Relaxed structures: Fm-3m Pt(111) on P-62m Pd2Si(0001)

16 cells of Pt(111) on 3 of Pd2Si(0001), with [01-1] along [1-100]; the film is strained by +0.6% and +0.6% in the plane and −0.6% along its normal. The learned potential PET-MAD placed the film on the substrate, for up to three pairs of terminations. DFT then relaxed up to 6 Å on each side of the interface, with the rest of the substrate held and the rest of the film rigid, and the same atoms of each slab alone.

The interface (Pd72Pt96Si36), relaxed in r2SCAN+rVV10:
204
Lattice="0 11.1988 0 -9.6984 -5.5994 0 0 0 40.32" pbc="T T F"
Si -6.466 0.002 7.317
Si 0 0.002 7.317
Si -3.233 5.601 7.317
Pd -7.697 -2.128 7.445
Pd -4.004 0 7.443
Pd -7.698 2.133 7.444
Pd -1.232 2.133 7.444
Pd -4.464 3.471 7.445
Pd -7.237 5.6 7.443
Pd -0.771 5.6 7.443
Pd -4.465 7.732 7.444
Pd -1.231 9.07 7.445
Si -6.466 -3.731 8.9
Si -3.232 -1.864 8.905
Si -3.234 1.868 8.9
Si -6.465 3.735 8.905
Si 0 3.735 8.905
Si -0.001 7.467 8.9
Pd -8.834 -4.1 9.093
Pd -5.6 -1.497 9.093
Pd -8.194 0.002 9.095
Pd -1.729 0.002 9.095
Pd -5.601 1.499 9.093
Pd -8.833 4.103 9.093
Pd -2.368 4.103 9.093
Pd -4.961 5.601 9.095
Pd -2.368 7.099 9.093
Pd -7.744 -2.21 10.823
Si -6.465 0 10.809
Pd -3.911 0 10.823
Si 0 0 10.809
Pd -7.745 2.211 10.824
Pd -1.28 2.211 10.824
Pd -4.511 3.389 10.823
Pd -7.144 5.6 10.823
Si -3.232 5.599 10.809
Pd -0.679 5.6 10.823
Pd -4.512 7.81 10.824
Pd -1.278 8.988 10.823
Pd -8.842 -4.116 12.532
Si -6.466 -3.733 12.532
Si -3.233 -1.866 12.532
Pd -5.609 -1.483 12.532
Pd -8.178 0 12.532
Pd -1.712 0 12.532
Pd -5.609 1.483 12.532
Si -3.233 1.867 12.532
Si -6.466 3.733 12.532
Si 0 3.733 12.532
Pd -8.842 4.116 12.532
Pd -2.377 4.116 12.532
Pd -4.945 5.599 12.532
Pd -2.377 7.082 12.532
Si 0 7.466 12.532
Pd -7.737 -2.203 14.278
Si -6.466 0 14.278
Pd -3.922 0 14.278
Si 0 0 14.278
Pd -7.737 2.203 14.278
Pd -1.272 2.203 14.278
Pd -4.505 3.396 14.278
Pd -7.155 5.599 14.278
Si -3.233 5.599 14.278
Pd -0.689 5.599 14.278
Pd -4.505 7.802 14.278
Pd -1.272 8.996 14.278
Si -9.694 -1.875 15.942
Si -0.003 7.474 15.942
Pd -8.838 -4.123 16.009
Si -3.235 -1.852 16.015
Pd -5.599 -1.461 16.011
Pd -8.179 0.001 15.991
Pd -1.702 0.003 16.034
Pd -5.594 1.463 16.013
Si -3.229 1.856 16.011
Si -6.45 3.724 15.984
Pd -8.846 4.122 16.006
Pd -2.378 4.112 16.007
Pd -4.912 5.589 16.004
Pd -2.387 7.091 16.013
Si -6.447 7.468 15.988
Pd -7.734 -2.184 17.683
Pd -7.735 2.189 17.681
Pd -1.268 2.214 17.743
Pd -7.101 5.579 17.681
Si -3.216 5.593 17.749
Pd -0.699 5.602 17.721
Pd -4.567 7.819 17.744
Pd -1.284 8.998 17.745
Si -6.481 0.001 17.763
Pd -3.905 -0.016 17.824
Pd -4.507 3.346 17.756
Si -9.637 5.6 17.769
Si -0.024 3.716 19.306
Si -0.051 7.48 19.302
Pd -8.738 -4.091 19.413
Pd -8.756 4.083 19.416
Pd -4.873 5.583 19.428
Pd -5.699 -1.461 19.484
Pd -8.224 0.008 19.474
Pd -1.615 0.009 19.456
Pd -5.7 1.463 19.48
Si -6.376 3.771 19.53
Pd -2.39 4.12 19.475
Pd -2.42 7.095 19.459
Si -6.349 7.419 19.575
Si -3.227 -1.786 19.75
Si -3.221 1.81 19.749
Pt -7.066 5.612 21.258
Pt -7.019 -2.79 21.606
Pt -9.432 -1.425 21.578
Pt -9.421 1.453 21.575
Pt -6.996 2.824 21.603
Pt -4.548 4.201 21.708
Pt -4.554 7.035 21.68
Pt -4.489 -1.373 21.811
Pt -6.897 0.014 21.785
Pt -4.491 1.404 21.807
Pt -2.155 2.784 21.774
Pt -2.135 5.616 21.784
Pt -2.15 8.437 21.75
Pt -9.515 -4.216 21.878
Pt -9.515 4.247 21.881
Pt -2.162 0.015 21.963
Pt -7.761 -4.197 23.947
Pt -7.758 4.247 23.938
Pt -5.386 5.625 23.934
Pt -5.394 -2.791 23.997
Pt -7.793 -1.394 23.97
Pt -7.787 1.438 23.964
Pt -5.386 2.835 24.006
Pt -0.512 2.866 24.042
Pt -2.96 4.238 24.038
Pt -0.481 5.622 23.978
Pt -2.966 7.003 24.027
Pt -0.515 8.373 24.04
Pt -2.951 -1.423 24.122
Pt -5.368 0.023 24.061
Pt -0.509 0.018 24.137
Pt -2.947 1.457 24.125
Pt -6.193 4.217 26.234
Pt -6.19 6.996 26.233
Pt -8.588 -2.785 26.259
Pt -6.187 -1.402 26.275
Pt -8.605 0.011 26.255
Pt -3.766 0.006 26.301
Pt -6.188 1.412 26.276
Pt -1.315 1.422 26.305
Pt -8.586 2.799 26.252
Pt -3.769 2.825 26.292
Pt -1.324 4.219 26.27
Pt -8.58 5.604 26.273
Pt -3.769 5.603 26.278
Pt -1.329 6.996 26.269
Pt -3.772 8.379 26.284
Pt -1.32 9.789 26.308
Pt -9.424 -4.216 28.502
Pt -6.999 -2.816 28.502
Pt -9.424 -1.416 28.502
Pt -4.575 -1.416 28.502
Pt -6.999 -0.016 28.502
Pt -2.15 -0.016 28.502
Pt -9.424 1.383 28.502
Pt -4.575 1.383 28.502
Pt -6.999 2.783 28.502
Pt -2.15 2.783 28.502
Pt -9.424 4.183 28.502
Pt -4.575 4.183 28.502
Pt -6.999 5.583 28.502
Pt -2.15 5.583 28.502
Pt -4.575 6.983 28.502
Pt -2.15 8.383 28.502
Pt -7.808 -4.213 30.735
Pt -5.383 -2.814 30.735
Pt -7.808 -1.414 30.735
Pt -2.959 -1.414 30.735
Pt -5.383 -0.014 30.735
Pt -0.534 -0.014 30.735
Pt -7.808 1.386 30.735
Pt -2.959 1.386 30.735
Pt -5.383 2.786 30.735
Pt -0.534 2.786 30.735
Pt -7.808 4.186 30.735
Pt -2.959 4.186 30.735
Pt -5.383 5.585 30.735
Pt -0.534 5.585 30.735
Pt -2.959 6.985 30.735
Pt -0.534 8.385 30.735
Pt -8.618 -2.81 33.007
Pt -6.194 -1.41 33.007
Pt -8.618 -0.01 33.007
Pt -3.769 -0.01 33.007
Pt -6.194 1.39 33.007
Pt -1.345 1.39 33.007
Pt -8.618 2.79 33.007
Pt -3.769 2.79 33.007
Pt -6.194 4.189 33.007
Pt -1.345 4.189 33.007
Pt -8.618 5.589 33.007
Pt -3.769 5.589 33.007
Pt -6.194 6.989 33.007
Pt -1.345 6.989 33.007
Pt -3.769 8.389 33.007
Pt -1.345 9.789 33.007

The strained slab of Fm-3m Pt(111) alone (Pt96), relaxed in r2SCAN+rVV10:
96
Lattice="0 11.1988 0 -9.6984 -5.5994 0 0 0 25.6" pbc="T T F"
Pt -9.332 -4.123 7.19
Pt -6.908 -2.723 7.19
Pt -9.332 -1.323 7.19
Pt -4.483 -1.323 7.19
Pt -6.908 0.077 7.19
Pt -2.059 0.077 7.19
Pt -9.332 1.476 7.19
Pt -4.483 1.476 7.19
Pt -6.908 2.876 7.19
Pt -2.059 2.876 7.19
Pt -9.332 4.276 7.19
Pt -4.483 4.276 7.19
Pt -6.908 5.676 7.19
Pt -2.059 5.676 7.19
Pt -4.483 7.076 7.19
Pt -2.059 8.476 7.19
Pt -7.724 -4.138 9.466
Pt -5.3 -2.738 9.466
Pt -7.724 -1.338 9.466
Pt -2.875 -1.339 9.466
Pt -5.3 0.061 9.466
Pt -0.45 0.061 9.466
Pt -7.724 1.461 9.466
Pt -2.875 1.461 9.466
Pt -5.3 2.861 9.466
Pt -0.45 2.861 9.466
Pt -7.724 4.261 9.466
Pt -2.875 4.261 9.466
Pt -5.3 5.661 9.466
Pt -0.45 5.661 9.466
Pt -2.875 7.061 9.466
Pt -0.45 8.46 9.466
Pt -8.554 -2.778 11.694
Pt -6.13 -1.378 11.694
Pt -8.554 0.022 11.694
Pt -3.705 0.022 11.694
Pt -6.13 1.421 11.694
Pt -1.28 1.421 11.694
Pt -8.554 2.821 11.694
Pt -3.705 2.821 11.694
Pt -6.13 4.221 11.694
Pt -1.28 4.221 11.694
Pt -8.554 5.621 11.694
Pt -3.705 5.621 11.694
Pt -6.13 7.021 11.694
Pt -1.28 7.021 11.694
Pt -3.705 8.421 11.694
Pt -1.28 9.821 11.694
Pt -9.367 -4.186 13.915
Pt -6.942 -2.786 13.915
Pt -9.367 -1.386 13.915
Pt -4.518 -1.387 13.915
Pt -6.942 0.013 13.915
Pt -2.093 0.013 13.915
Pt -9.367 1.413 13.915
Pt -4.518 1.413 13.915
Pt -6.942 2.813 13.915
Pt -2.093 2.813 13.915
Pt -9.367 4.213 13.915
Pt -4.518 4.213 13.915
Pt -6.942 5.613 13.915
Pt -2.093 5.613 13.915
Pt -4.518 7.013 13.915
Pt -2.093 8.412 13.915
Pt -7.751 -4.184 16.148
Pt -5.326 -2.784 16.148
Pt -7.751 -1.384 16.148
Pt -2.902 -1.384 16.148
Pt -5.326 0.016 16.148
Pt -0.477 0.016 16.148
Pt -7.751 1.416 16.148
Pt -2.902 1.416 16.148
Pt -5.326 2.815 16.148
Pt -0.477 2.815 16.148
Pt -7.751 4.215 16.148
Pt -2.902 4.215 16.148
Pt -5.326 5.615 16.148
Pt -0.477 5.615 16.148
Pt -2.902 7.015 16.148
Pt -0.477 8.415 16.148
Pt -8.561 -2.78 18.42
Pt -6.137 -1.38 18.42
Pt -8.561 0.02 18.42
Pt -3.712 0.02 18.42
Pt -6.137 1.419 18.42
Pt -1.288 1.419 18.42
Pt -8.561 2.819 18.42
Pt -3.712 2.819 18.42
Pt -6.137 4.219 18.42
Pt -1.288 4.219 18.42
Pt -8.561 5.619 18.42
Pt -3.712 5.619 18.42
Pt -6.137 7.019 18.42
Pt -1.288 7.019 18.42
Pt -3.712 8.419 18.42
Pt -1.288 9.818 18.42

The interface (Pd72Pt96Si36), relaxed in r2SCAN+rVV10:
204
Lattice="0 11.1988 0 -9.6984 -5.5994 0 0 0 40.32" pbc="T T F"
Pd -8.812 -4.056 7.383
Pd -5.575 -1.54 7.382
Pd -8.248 -0.004 7.383
Pd -1.782 -0.004 7.383
Pd -5.579 1.543 7.383
Pd -8.808 4.059 7.382
Pd -2.342 4.059 7.382
Pd -5.015 5.595 7.383
Pd -2.346 7.143 7.383
Si -6.467 -3.732 7.653
Si -3.235 -1.866 7.678
Si -3.234 1.868 7.653
Si -6.468 3.733 7.678
Si -0.002 3.733 7.678
Si -0.002 7.467 7.653
Si -6.466 0 9.006
Si 0 0 9.006
Si -3.233 5.599 9.006
Pd -7.717 -2.179 9.114
Pd -3.952 0.008 9.113
Pd -7.731 2.173 9.112
Pd -1.265 2.173 9.112
Pd -4.484 3.42 9.114
Pd -7.185 5.607 9.113
Pd -0.719 5.607 9.113
Pd -4.498 7.773 9.112
Pd -1.252 9.019 9.114
Pd -8.848 -4.12 10.83
Pd -5.611 -1.476 10.83
Pd -8.171 0 10.831
Pd -1.705 0 10.831
Pd -5.615 1.479 10.83
Pd -8.844 4.123 10.83
Pd -2.378 4.123 10.83
Pd -4.938 5.599 10.831
Pd -2.382 7.078 10.83
Si -6.467 -3.731 10.903
Si -9.697 -1.865 10.897
Si -3.232 -1.864 10.897
Si -3.234 1.868 10.903
Si -6.464 3.735 10.897
Si -0.001 7.467 10.903
Pd -7.737 -2.203 12.57
Si -6.466 0 12.57
Pd -3.922 0 12.57
Si 0 0 12.57
Pd -7.737 2.203 12.57
Pd -1.272 2.203 12.57
Pd -4.505 3.396 12.57
Pd -7.155 5.599 12.57
Si -3.233 5.599 12.57
Pd -0.689 5.599 12.57
Pd -4.505 7.802 12.57
Pd -1.272 8.996 12.57
Pd -8.842 -4.116 14.315
Si -6.466 -3.733 14.315
Si -3.233 -1.866 14.315
Pd -5.609 -1.483 14.315
Pd -8.178 0 14.315
Pd -1.712 0 14.315
Pd -5.609 1.483 14.315
Si -3.233 1.867 14.315
Si -6.466 3.733 14.315
Si 0 3.733 14.315
Pd -8.842 4.116 14.315
Pd -2.377 4.116 14.315
Pd -4.945 5.599 14.315
Pd -2.377 7.082 14.315
Si 0 7.466 14.315
Pd -7.75 -2.227 16.013
Si -6.465 0.003 15.975
Pd -3.893 -0.001 16.007
Pd -7.751 2.233 16.011
Si -9.694 5.598 16.013
Pd -1.301 2.26 16.079
Pd -4.49 3.432 16.074
Pd -7.088 5.601 16.085
Si -3.229 5.601 16.091
Pd -0.72 5.598 16.072
Pd -4.482 7.774 16.076
Pd -1.292 8.935 16.085
Pd -8.856 -4.139 17.706
Pd -5.621 -1.453 17.667
Pd -8.146 0.006 17.667
Pd -1.685 0.001 17.692
Pd -5.62 1.461 17.669
Pd -8.852 4.145 17.711
Si -3.227 1.88 17.816
Si -6.449 3.749 17.826
Si -0.011 3.732 17.822
Si -6.452 7.454 17.818
Si -0.009 7.469 17.839
Si -3.227 9.32 17.82
Pd -2.403 4.174 17.922
Pd -4.867 5.603 17.928
Pd -2.399 7.027 17.932
Pd -7.734 -2.211 19.367
Si -6.469 0.002 19.418
Pd -3.909 0.006 19.372
Pd -1.255 2.134 19.359
Pd -7.729 2.22 19.376
Pd -4.597 3.221 19.413
Pd -7.206 5.607 19.359
Pd -0.469 5.587 19.414
Pd -4.606 7.986 19.41
Pd -1.252 9.072 19.363
Si -9.683 5.604 19.667
Si -3.197 5.608 19.88
Pt -8.822 -4.133 21.402
Pt -1.649 0.012 21.409
Pt -8.817 4.151 21.4
Pt -6.38 -2.792 21.652
Pt -4.012 -1.446 21.663
Pt -8.874 -1.349 21.662
Pt -6.415 0.014 21.655
Pt -8.884 1.366 21.672
Pt -4.01 1.46 21.662
Pt -6.379 2.819 21.662
Pt -3.982 4.238 21.741
Pt -3.988 6.982 21.735
Pt -1.595 2.864 21.792
Pt -6.37 5.611 21.783
Pt -1.606 5.605 21.752
Pt -1.599 8.353 21.8
Pt -9.65 5.612 23.774
Pt -7.261 -4.177 23.914
Pt -9.626 -2.812 23.919
Pt -7.225 -1.387 23.939
Pt -2.371 -1.356 23.919
Pt -4.801 0.008 23.939
Pt -7.228 1.409 23.942
Pt -2.374 1.377 23.92
Pt -9.627 2.834 23.922
Pt -7.259 4.197 23.918
Pt -9.654 0.007 23.991
Pt -4.808 2.805 23.985
Pt -2.378 4.195 24.038
Pt -4.82 5.607 24.032
Pt -2.382 7.012 24.039
Pt -4.808 8.408 23.984
Pt -8.052 -2.821 26.184
Pt -5.629 -1.403 26.201
Pt -8.038 -0.013 26.203
Pt -3.185 -0.015 26.185
Pt -5.629 1.377 26.2
Pt -0.765 1.374 26.16
Pt -8.056 2.798 26.186
Pt -3.199 2.765 26.219
Pt -5.642 4.177 26.217
Pt -0.76 4.175 26.22
Pt -8.063 5.589 26.159
Pt -3.201 5.586 26.235
Pt -5.641 6.994 26.217
Pt -0.76 7 26.219
Pt -3.197 8.407 26.218
Pt -0.763 9.806 26.159
Pt -8.87 -4.235 28.426
Pt -6.445 -2.835 28.426
Pt -8.87 -1.435 28.426
Pt -4.02 -1.435 28.426
Pt -6.445 -0.035 28.426
Pt -1.596 -0.035 28.426
Pt -8.87 1.365 28.426
Pt -4.02 1.364 28.426
Pt -6.445 2.764 28.426
Pt -1.596 2.764 28.426
Pt -8.87 4.164 28.426
Pt -4.02 4.164 28.426
Pt -6.445 5.564 28.426
Pt -1.596 5.564 28.426
Pt -4.02 6.964 28.426
Pt -1.596 8.364 28.426
Pt -9.678 -2.832 30.659
Pt -7.254 -1.433 30.659
Pt -9.678 -0.033 30.659
Pt -4.829 -0.033 30.659
Pt -7.254 1.367 30.659
Pt -2.405 1.367 30.659
Pt -9.678 2.767 30.659
Pt -4.829 2.767 30.659
Pt -7.254 4.167 30.659
Pt -2.405 4.167 30.659
Pt -9.678 5.566 30.659
Pt -4.829 5.566 30.659
Pt -7.254 6.966 30.659
Pt -2.405 6.966 30.659
Pt -4.829 8.366 30.659
Pt -2.405 9.766 30.659
Pt -8.064 -2.829 32.931
Pt -5.64 -1.429 32.931
Pt -8.064 -0.029 32.931
Pt -3.215 -0.029 32.931
Pt -5.64 1.371 32.931
Pt -0.79 1.371 32.931
Pt -8.064 2.771 32.931
Pt -3.215 2.771 32.931
Pt -5.64 4.17 32.931
Pt -0.79 4.17 32.931
Pt -8.064 5.57 32.931
Pt -3.215 5.57 32.931
Pt -5.64 6.97 32.931
Pt -0.79 6.97 32.931
Pt -3.215 8.37 32.931
Pt -0.79 9.77 32.931
